Relaxed structures from a DFT study of the gas-phase protolysis Ir(acac)(CO)2 + HCl → IrCl(CO)2 + Hacac; Hacac: acetylacetone (enol), acac: acetylacetonate

They can include metastable forms and fragments. Learned potentials proposed many of the starting structures.

The products' complex (7 C, 1 Cl, 8 H, 1 Ir and 4 O atoms, singlet), relaxed in ωB97X-D3(BJ):
21
pbc="F F F"
Ir -0.228 1.413 2.305
C 1.563 -1.033 0.936
H 1.032 -1.532 1.763
H 2.148 -0.215 1.381
H 2.219 -1.75 0.426
C 0.529 -0.468 0.015
O -0.143 0.55 0.371
C 0.276 -1.065 -1.254
H 0.873 -1.922 -1.563
C -0.728 -0.616 -2.088
C -1.038 -1.239 -3.41
H -2.081 -1.593 -3.406
H -0.952 -0.478 -4.201
H -0.366 -2.078 -3.63
O -1.506 0.404 -1.789
C 0.645 2.937 1.716
O 1.189 3.875 1.341
C -0.391 2.106 3.997
O -0.497 2.517 5.059
Cl -1.31 -0.552 2.927
H -1.235 0.737 -0.895
